Relaxed point defects in TaGe3Ni12 (P4/mmm)

Each is one defect in a periodic cell, named by the atoms that it adds and removes. Nearby atoms may have rearranged, and its site needn't be the most stable one. Unless it was free, the lattice is the bulk crystal's, which may come from another functional.

One interstitial C atom (CGe12Ni48Ta4), relaxed in PBEsol with the lattice free:
65
Lattice="7.1172 7.1172 0 0.0151 -7.1323 7.1233 7.1323 -0.0151 -7.1233" pbc="T T T"
Ni 12.473 5.323 -7.11
C 8.881 1.731 -5.337
Ni 12.475 3.552 -5.337
Ni 10.702 5.325 -5.337
Ni 5.356 -1.794 -3.565
Ni 12.478 1.779 -3.55
Ni 8.929 5.328 -3.55
Ta 7.122 -0.028 -3.528
Ni 8.954 1.804 -3.497
Ge 10.735 3.585 -3.516
Ni 7.153 -5.323 -1.772
Ni 5.355 -3.566 -1.782
Ni 3.584 -1.795 -1.782
Ni 7.15 -1.809 -1.789
Ni 1.827 0.003 -1.772
Ni 5.341 0 -1.789
Ni 8.959 -0.012 -1.78
Ni 12.473 -0.015 -1.762
Ni 7.138 1.809 -1.78
Ni 10.714 1.782 -1.762
Ni 8.932 3.564 -1.762
Ni 7.135 5.323 -1.762
Ni 5.354 -5.336 0.001
Ge 3.58 -3.57 0.003
Ge 7.107 -3.52 -0.033
Ni 1.814 -1.796 0.001
Ni 5.35 -1.8 -0.004
Ni 8.944 -1.804 -0.001
Ge 3.63 -0.043 -0.033
Ta 7.147 -0.003 0.005
Ge 10.706 -0.011 0.012
Ni 5.346 1.794 -0.001
Ni 8.935 1.785 0.006
Ge 7.139 3.556 0.012
Ni 5.359 -7.128 1.786
Ni 3.585 -5.339 1.786
Ni 7.064 -5.261 1.786
Ni 1.811 -3.565 1.786
Ni 5.321 -3.557 1.786
Ni 8.944 -3.54 1.786
Ni 0.022 -1.792 1.786
Ni 3.593 -1.829 1.786
Ni 7.137 -1.814 1.786
Ni 1.889 -0.086 1.786
Ni 5.336 -0.013 1.786
Ni 8.95 -0.014 1.786
Ni 3.61 1.794 1.786
Ni 7.136 1.8 1.786
Ge 3.589 -7.128 3.56
Ni 1.818 -5.332 3.566
Ni 5.354 -5.336 3.57
Ge 0.022 -3.561 3.56
Ge 3.58 -3.57 3.569
Ge 7.107 -3.52 3.605
Ni 1.814 -1.796 3.57
Ni 5.35 -1.8 3.576
Ge 3.63 -0.043 3.605
Ta 7.147 -0.003 3.566
Ni 3.597 -5.335 5.334
Ni 1.815 -3.553 5.334
Ni 5.355 -3.566 5.353
Ni 3.584 -1.795 5.353
Ni 1.837 -5.313 7.069
Ge 3.618 -3.532 7.088
Ta 7.122 -0.028 7.1
